Relaxed point defects in CuBBe4Te6 (C222)

Each is one defect in a periodic cell, named by the atoms that it adds and removes. Nearby atoms may have rearranged, and its site needn't be the most stable one. Unless it was free, the lattice is the bulk crystal's, which may come from another functional.

One interstitial H atom (B4Be16Cu4HTe24, charge +1), relaxed in r2SCAN+rVV10:
49
Lattice="8.315 -2.8211 -5.643 8.315 -2.8211 5.643 -8.315 -8.4633 0" pbc="T T T"
Te 4.151 -7.089 -4.299
Te 1.334 -9.81 -4.16
Te 6.946 -4.388 -4.083
Be 2.795 -11.312 -2.845
B -0.01 -8.471 -2.834
Be 5.562 -8.478 -2.838
Be 2.784 -5.656 -2.833
B 8.405 -5.687 -2.803
Be 5.526 -2.804 -2.804
Te -1.34 -9.808 -1.507
Te 1.357 -7.155 -1.522
Te 6.984 -6.975 -1.516
Te 9.703 -4.32 -1.5
Te 4.164 -9.88 -1.374
Te -4.134 -7.061 -1.354
Te 4.16 -4.243 -1.356
Te 12.5 -7.063 -1.348
H 15.14 -6.056 -0.398
Be 5.586 -11.269 0.012
Be -2.695 -8.476 -0.015
Be 2.737 -8.47 -0.024
Cu 8.333 -8.47 0
Be 11.057 -5.658 -0.001
Cu 0.021 -5.648 -0.009
Be 5.619 -5.642 -0.013
Cu 16.504 -5.61 0.029
Be -2.724 -2.881 -0.017
Be 2.725 -2.825 -0.021
Cu 8.337 -2.828 -0.006
Te 4.184 -7.065 1.321
Te 12.485 -4.241 1.344
Te 4.166 -1.419 1.319
Te 6.965 -9.954 1.489
Te 1.393 -9.805 1.483
Te -1.324 -7.155 1.49
Te 9.683 -6.972 1.5
Te 6.982 -4.318 1.485
Te 1.397 -4.176 1.49
Be 2.801 -11.287 2.826
Be 5.546 -8.468 2.806
B 0.091 -8.44 2.78
Be 2.829 -5.66 2.799
B 8.326 -5.646 2.816
Be 5.53 -2.847 2.771
Te -1.372 -9.736 4.068
Te 1.389 -7.122 4.132
Te 6.977 -6.988 4.131
Te 9.658 -4.301 4.143
Be 2.727 -8.487 5.613

One interstitial H atom (B4Be16Cu4HTe24, charge -1), loosely relaxed in r2SCAN+rVV10:
49
Lattice="8.315 -2.8211 -5.643 8.315 -2.8211 5.643 -8.315 -8.4633 0" pbc="T T T"
Be 5.583 -5.663 -5.606
Cu 8.276 -2.833 -5.621
Te 4.154 -7.085 -4.272
Te 1.416 -9.84 -4.18
H 1.296 -7.143 -4.152
Te 6.913 -4.3 -4.107
B 0.656 -7.843 -3.455
Be 2.736 -11.309 -2.765
Be 5.519 -8.504 -2.815
B 8.278 -5.625 -2.808
Be 2.812 -5.628 -2.731
Be 5.516 -2.812 -2.696
Te -1.427 -9.822 -1.459
Te 1.403 -7.108 -1.455
Te 6.902 -6.951 -1.525
Te -4.132 -7.113 -1.36
Te 9.616 -4.322 -1.446
Te 4.134 -9.907 -1.316
Te 12.427 -7.087 -1.309
Te 4.136 -4.229 -1.29
Cu 8.243 -8.422 -0.053
Be 5.578 -11.318 0.032
Be -2.756 -8.593 0.025
Be 2.703 -8.503 0.027
Be -5.54 -5.724 -0.04
Cu -0.045 -5.682 0.037
Be 5.558 -5.666 0.032
Be 10.985 -5.667 0.038
Be 2.678 -2.849 0.049
Cu 8.21 -2.848 0.043
Te 4.126 -7.083 1.389
Te 12.444 -4.27 1.374
Te 4.083 -1.442 1.421
Te 6.92 -9.935 1.471
Te 1.319 -9.834 1.509
Te -1.397 -7.194 1.516
Te 9.626 -7.007 1.542
Te 1.299 -4.173 1.538
Te 6.915 -4.364 1.553
Be 2.76 -11.309 2.829
B -0.02 -8.499 2.832
Be 5.536 -8.498 2.837
Be 2.733 -5.672 2.851
B 8.292 -5.669 2.863
Be 5.491 -2.86 2.853
Te -1.392 -9.819 4.162
Te 1.323 -7.175 4.164
Te 6.934 -7.002 4.173
Te 9.648 -4.334 4.179

One interstitial H atom (B4Be16Cu4HTe24, atomic moments summing to 0.7 μB), loosely relaxed in r2SCAN+rVV10:
49
Lattice="8.315 -2.8211 -5.643 8.315 -2.8211 5.643 -8.315 -8.4633 0" pbc="T T T"
Te 4.153 -7.073 -4.304
Te 1.307 -9.837 -4.186
Te 7 -4.433 -4.037
Be 2.772 -11.306 -2.85
B -0.002 -8.494 -2.834
Be 5.544 -8.477 -2.837
Be 2.791 -5.655 -2.829
Be 5.564 -2.845 -2.815
B 8.375 -5.715 -2.721
Te -1.346 -9.808 -1.493
Te 1.361 -7.152 -1.532
Te 6.969 -7.029 -1.469
Te 9.717 -4.33 -1.462
Te 4.157 -9.892 -1.373
Te -4.151 -7.064 -1.361
Te 12.499 -7.063 -1.36
Te 4.163 -4.243 -1.348
H 15.007 -6.11 -0.464
Be 5.624 -11.278 -0.02
Be -2.701 -8.456 -0.011
Be 2.749 -8.46 -0.034
Cu 8.353 -8.498 0.015
Be 5.614 -5.653 -0.005
Be 11.078 -5.669 0.011
Cu 16.445 -5.682 -0.031
Cu 0.038 -5.612 -0.043
Be -2.697 -2.84 -0.002
Be 2.721 -2.826 -0.001
Cu 8.335 -2.828 0.011
Te -4.145 -9.876 1.327
Te 4.183 -7.065 1.339
Te 12.519 -4.251 1.336
Te -1.334 -7.081 1.442
Te 6.977 -9.961 1.504
Te 1.395 -9.773 1.47
Te 9.686 -6.983 1.505
Te 6.967 -4.319 1.495
Te 1.376 -4.168 1.518
B 0.054 -8.38 2.734
Be 2.797 -11.294 2.801
Be 5.553 -8.468 2.816
Be 2.819 -5.644 2.81
B 8.344 -5.629 2.808
Be 5.562 -2.81 2.813
Te -1.305 -9.687 4.038
Te 1.392 -7.122 4.113
Te 6.986 -6.96 4.112
Te 9.668 -4.298 4.149
Be 2.713 -8.489 5.625
